Relaxed surfaces of Ga11AlO18 (Cm)

Miller indices refer to the conventional cell with roughly a = 12.2 Å, b = 9.1 Å, c = 5.8 Å, beta = 103.8°. A slab's termination, or an adsorbate's site, needn't be the most stable one. Unless it was free, the lattice is the bulk crystal's, which may come from another functional.

A (100) slab (2 Al, 22 Ga and 36 O atoms), relaxed in r2SCAN+rVV10 with the first 24 atoms held:
60
Lattice="5.7789 0 0 0 9.0714 0 0 0 23.9569" pbc="T T F"
Ga 4.333 0 10.094
Ga 4.337 3.025 10.092
Ga 4.337 6.046 10.092
Ga 1.529 1.506 10.886
Ga 1.536 4.536 10.908
Ga 1.529 7.565 10.886
O 2.74 0 10.986
O 2.734 3.017 10.966
O 2.734 6.055 10.966
O 0.139 0 11.064
O 0.139 3.032 11.07
O 0.139 6.039 11.07
O 1.305 1.514 12.886
O 1.357 4.536 12.913
O 1.305 7.557 12.886
O 4.485 1.516 12.977
O 4.452 4.536 13.025
O 4.485 7.556 12.977
Ga 5.692 0 13.053
Ga 5.691 3.033 13.059
Ga 5.691 6.039 13.059
Ga 2.886 1.525 13.866
Al 2.89 4.536 13.862
Ga 2.886 7.547 13.866
O 3.052 0 7.033
O 5.638 0 7.01
O 3.091 3.019 6.975
O 5.6 3.019 6.954
O 3.091 6.052 6.975
O 5.6 6.052 6.954
Ga 4.349 1.502 7.21
Ga 4.349 4.536 7.197
Ga 4.349 7.57 7.21
Al 1.45 0 7.877
Ga 1.451 3.012 7.865
Ga 1.451 6.059 7.865
O 1.438 1.461 8.894
O 1.434 4.536 8.927
O 1.438 7.61 8.894
O 4.378 1.514 9.094
O 4.372 4.536 9.085
O 4.378 7.557 9.094
O 2.857 3.078 14.829
O 2.857 5.993 14.829
O 2.854 0 14.861
O 0.013 0 15.023
O 0.018 3.024 15.026
O 0.018 6.048 15.026
Ga 5.777 1.511 16.088
Ga 5.777 4.536 16.093
Ga 5.777 7.56 16.088
Ga 2.88 0 16.747
Ga 2.879 3.03 16.728
Ga 2.879 6.041 16.728
O 1.631 1.516 16.989
O 4.135 1.517 16.966
O 1.627 4.536 17.002
O 4.139 4.536 16.979
O 1.631 7.555 16.989
O 4.135 7.555 16.966

A (010) slab (3 Al, 33 Ga and 54 O atoms), relaxed in r2SCAN+rVV10:
90
Lattice="5.7789 0 0 2.8943 11.8329 0 0 0 26.0607" pbc="T T F"
O 2.658 1.975 6.892
O 5.821 2.316 6.906
O 5.792 5.883 6.872
O 2.842 9.502 6.86
O 6.013 9.851 6.9
O 2.872 5.925 7.029
Ga 4.277 1.456 7.192
Ga 4.386 10.33 7.228
Ga 5.75 4.154 7.265
Ga 2.918 7.674 7.259
O 4.44 0.082 8.395
Ga 1.536 1.86 8.37
Al 2.886 4.912 8.431
Ga 5.781 6.896 8.37
Ga 7.125 9.964 8.382
O 4.233 11.735 8.411
O 1.392 3.893 8.555
O 4.39 3.97 8.584
O 4.269 7.944 8.575
O 7.314 7.968 8.573
Ga 4.341 1.02 9.998
O 2.705 1.836 9.965
O 5.911 2.033 9.966
O 2.86 5.871 9.952
O 5.823 5.939 9.983
O 2.759 9.805 9.978
O 5.959 9.992 9.975
Ga 4.327 10.817 10.029
Ga 5.682 4.019 10.065
Ga 2.987 7.809 10.061
O 4.407 0.046 11.53
Ga 1.542 1.862 11.506
O 1.314 3.858 11.514
O 4.467 3.943 11.542
Ga 2.884 4.867 11.492
Ga 5.793 6.974 11.492
O 4.204 7.882 11.534
O 7.362 7.984 11.528
Ga 7.128 9.967 11.512
O 4.287 11.765 11.59
Ga 4.344 1.095 13.03
O 2.741 1.962 13.03
O 5.929 2.056 13.03
Ga 5.696 4.034 13.03
O 2.844 5.883 13.03
O 5.832 5.958 13.03
Ga 2.987 7.816 13.03
O 2.802 9.808 13.03
O 5.903 9.937 13.03
Al 4.332 10.751 13.03
O 4.407 0.046 14.53
O 1.314 3.858 14.547
O 4.467 3.943 14.519
O 4.204 7.882 14.527
O 7.362 7.984 14.533
Ga 7.128 9.967 14.548
O 4.287 11.765 14.471
Ga 1.542 1.862 14.554
Ga 2.884 4.867 14.569
Ga 5.793 6.974 14.569
Ga 5.682 4.019 15.996
Ga 2.987 7.809 16
Ga 4.327 10.817 16.031
Ga 4.341 1.02 16.063
O 2.705 1.836 16.096
O 5.911 2.033 16.094
O 2.86 5.871 16.108
O 5.823 5.939 16.077
O 2.759 9.805 16.083
O 5.959 9.992 16.086
O 1.392 3.893 17.506
O 4.39 3.97 17.477
O 4.269 7.944 17.486
O 7.314 7.968 17.488
Al 2.886 4.912 17.629
O 4.233 11.735 17.649
O 4.44 0.082 17.666
Ga 1.536 1.86 17.691
Ga 5.781 6.896 17.691
Ga 7.125 9.964 17.678
Ga 5.75 4.154 18.795
Ga 2.918 7.674 18.801
Ga 4.386 10.33 18.833
Ga 4.277 1.456 18.869
O 2.872 5.925 19.032
O 2.658 1.975 19.169
O 5.821 2.316 19.155
O 5.792 5.883 19.189
O 2.842 9.502 19.201
O 6.013 9.851 19.16

A (20-1) slab (3 Al, 33 Ga and 54 O atoms), relaxed in r2SCAN+rVV10 with the first 30 atoms held:
90
Lattice="8.6221 0 0 -3.85 7.7148 0 0 0 26.8697" pbc="T T F"
Ga 2.678 0.136 11.633
Al 4.258 2.7 11.634
Ga 5.846 5.258 11.633
O 4.193 1.026 12.194
O 5.726 3.505 12.194
O -1.249 6.106 12.209
O 1.26 1.003 12.398
O 7.052 0.971 12.424
O 0.03 3.547 12.428
O 2.899 3.54 12.4
O 1.612 6.104 12.428
O 4.437 6.14 12.398
Ga 8.531 0.056 13.417
Ga 5.44 0.197 13.44
Ga 1.509 2.633 13.419
Ga 7.024 2.759 13.44
Ga 3.09 5.189 13.419
Ga 0.007 5.329 13.459
O -0.108 1.847 14.441
O 3.071 6.987 14.441
O 5.692 1.812 14.477
O -1.354 4.384 14.459
O 1.474 4.422 14.499
O 0.245 6.968 14.459
O 2.75 1.853 14.669
O 4.342 4.427 14.669
O -2.688 6.996 14.659
Ga 2.685 0.115 15.237
Ga 4.28 2.686 15.235
Ga 5.868 5.261 15.237
O 1.814 4.211 7.042
O 0.155 1.63 7.085
O 3.382 6.848 7.085
Ga 0.317 3.355 7.566
Ga 1.911 5.933 7.566
Al 7.393 0.761 7.666
O 3.025 1.703 7.73
O 4.599 4.248 7.73
O -2.444 6.845 7.723
O -1.179 4.287 7.846
O 0.409 6.855 7.846
O 5.936 1.661 7.91
Ga 1.48 0.876 8.411
Ga 4.65 5.999 8.411
Ga 3.063 3.439 8.459
Ga 4.375 0.86 8.724
Ga 5.956 3.417 8.724
Ga -1.087 6.006 8.727
O 8.239 0.237 9.279
O 1.257 2.778 9.302
O 2.848 5.35 9.302
O 2.706 0.097 9.803
O 5.894 5.25 9.803
O 4.29 2.68 9.869
O 0.143 5.245 10.049
O 5.561 0.097 10.078
O 7.168 2.696 10.078
Ga 7.102 0.94 10.572
Ga 0.104 3.498 10.57
Ga 1.689 6.059 10.57
Ga -0.16 1.893 16.299
Al 1.431 4.448 16.308
Ga 3.007 7.013 16.299
O 8.402 0.136 16.811
O 1.372 2.766 16.801
O 2.91 5.252 16.801
O 2.641 0.152 17.059
O 4.236 2.713 17.061
O 5.816 5.284 17.059
O 0.285 5.157 17.498
O 5.702 0.031 17.562
O 7.29 2.599 17.562
Ga 2.591 1.958 18.135
Ga 4.177 4.522 18.135
Ga -2.851 7.097 18.145
Ga -1.549 4.511 18.428
Ga 0.044 7.087 18.428
Ga 5.475 1.946 18.454
O 1.093 1.107 19.01
O 2.694 3.667 19.029
O 4.269 6.243 19.01
O 3.94 1.113 19.139
O 5.535 3.692 19.139
O -1.489 6.254 19.121
Ga 1.189 4.598 19.243
Ga -0.408 2.03 19.288
Ga 2.773 7.173 19.288
O 6.728 1.172 19.836
O -0.299 3.752 19.807
O 1.281 6.307 19.807

A (40-1) slab (4 Al, 44 Ga and 72 O atoms), relaxed in r2SCAN+rVV10 with the first 40 atoms held:
120
Lattice="9.0714 0 0 -4.5357 11.7145 0 0 0 26.01" pbc="T T F"
O 4.536 6.217 10.758
O -3.021 10.887 11.164
O 0 10.918 11.214
O 3.021 10.887 11.164
O 0 4.075 11.921
O 3.032 4.072 11.927
O 6.039 4.072 11.927
O 4.536 8.744 12.331
O -1.513 8.751 12.339
O 1.513 8.751 12.339
Ga -1.506 5.364 12.47
Ga 1.506 5.364 12.47
Ga 4.536 5.359 12.492
Ga 1.525 0.043 12.808
Al 4.536 0.048 12.807
Ga 7.547 0.043 12.808
O 1.516 1.872 12.849
O 7.556 1.872 12.849
O 4.536 1.819 12.874
O 3.017 6.364 13.147
O 6.055 6.364 13.147
O 0 6.359 13.168
Ga -3.025 8.189 13.203
Ga 0 8.184 13.202
Ga 3.025 8.189 13.203
Ga 0 2.875 13.524
Ga 3.033 2.871 13.528
Ga 6.039 2.871 13.528
O -1.458 11.228 13.649
O 1.458 11.228 13.649
O 4.536 11.205 13.676
O -1.514 4.16 14.083
O 1.514 4.16 14.083
O 4.536 4.192 14.132
O -3.032 9.059 14.846
O 0 9.062 14.84
O 3.032 9.059 14.846
O 0 2.017 15.25
O 3.023 2.024 15.258
O 6.049 2.024 15.258
O 3.023 3.666 7.138
O 6.048 3.666 7.138
O 0 3.589 7.242
O 4.536 0.957 7.446
O 1.47 1.011 7.471
O 7.601 1.011 7.471
Ga 3.017 1.908 7.63
Ga 6.054 1.908 7.63
Al 0 1.89 7.744
Ga -1.504 4.712 7.9
Ga 1.504 4.712 7.9
Ga 4.536 4.724 7.878
O 3.018 5.896 8.234
O 6.053 5.896 8.234
O 0 5.895 8.313
O -1.495 10.671 8.993
O 1.495 10.671 8.993
O 4.536 10.685 8.987
Ga 4.536 0.02 9.325
Ga -3.012 11.711 9.291
Ga 3.012 11.711 9.291
O 1.528 3.742 9.515
O 4.536 3.743 9.494
O 7.543 3.742 9.515
O 0 1.487 9.612
O 3.029 1.444 9.659
O 6.043 1.444 9.659
Al 0 6.746 9.894
Ga 3.007 6.757 9.88
Ga 6.064 6.757 9.88
O -3.017 8.545 9.975
O 0 8.475 10.007
O 3.017 8.545 9.975
Ga 3.033 3.144 10.349
Ga 6.038 3.144 10.349
Ga 0 3.171 10.342
Ga -1.497 9.561 10.563
Ga 1.497 9.561 10.563
Ga 4.536 9.569 10.561
O -1.46 6.185 10.731
O 1.46 6.185 10.731
Ga -1.508 10.372 15.432
Ga 1.508 10.372 15.432
Ga 4.536 10.365 15.449
Al 4.536 5.034 15.7
Ga -1.525 5.055 15.675
Ga 1.525 5.055 15.675
O -3.02 11.388 16.033
O 3.02 11.388 16.033
Ga 1.511 1.459 16.139
Ga 4.536 1.455 16.141
Ga 7.561 1.459 16.139
O 0 11.385 16.055
O 4.536 6.703 16.309
O -1.512 6.759 16.358
O 1.512 6.759 16.358
O 0 4.47 16.513
O 3.071 4.477 16.493
O 6 4.477 16.493
Ga -3.024 8.206 16.704
Ga 0 8.229 16.72
Ga 3.024 8.206 16.704
O 4.536 9.239 17.016
O -1.517 9.256 17.014
O 1.517 9.256 17.014
O 1.514 2.327 17.782
O 4.536 2.317 17.787
O 7.558 2.327 17.782
Ga 0 3.502 18.132
Ga 3.028 3.502 18.124
Ga 6.044 3.502 18.124
Ga 4.536 6.301 18.324
Ga -1.511 6.323 18.362
Ga 1.511 6.323 18.362
O 3.032 7.268 18.543
O 6.039 7.268 18.543
O 0 7.281 18.567
O -1.517 4.567 18.86
O 1.517 4.567 18.86
O 4.536 4.558 18.873
